Relaxed structures: ZnS/ZnSe on ZnS0.5Se0.5(110)

Each layer is strained to the substrate's lattice, and an alloy is one quasirandom cell.

Bulk ZnS, strained in its (110) plane (ZnS), relaxed in r2SCAN+rVV10:
{"group": "Imm2", "cell": {"a": 3.727, "b": 3.895, "c": 5.509}, "sites": [["S", "2b", 0, 0.5, 0.496], ["Zn", "2a", 0, 0, 0.254]]}

A superlattice of the two layers (8 S, 8 Se and 16 Zn atoms), relaxed in r2SCAN:
32
Lattice="3.8954 0 0 0 5.509 0 0 0 31.2017" pbc="T T T"
S 1.948 4.135 0.923
Zn 0 5.452 0.953
S 0 1.385 2.793
Zn 1.948 2.717 2.786
S 1.948 4.143 4.649
Zn 0 5.48 4.658
S 0 1.391 6.523
Zn 1.948 2.729 6.518
S 1.948 4.145 8.385
Zn 0 5.484 8.391
S 0 1.388 10.259
Zn 1.948 2.726 10.25
S 1.948 4.139 12.115
Zn 0 5.472 12.122
S 0 1.381 13.985
Zn 1.948 2.697 13.955
Zn 0 0.06 15.904
Se 1.948 4.128 15.936
Se 0 1.367 17.961
Zn 1.948 2.796 17.971
Zn 0 0.032 19.997
Se 1.948 4.117 20.008
Se 0 1.358 22.035
Zn 1.948 2.782 22.04
Zn 0 0.027 24.07
Se 1.948 4.112 24.075
Se 0 1.362 26.102
Zn 1.948 2.787 26.113
Zn 0 0.042 28.14
Se 1.948 4.122 28.149
Se 0 1.373 30.174
Zn 1.948 2.814 30.206
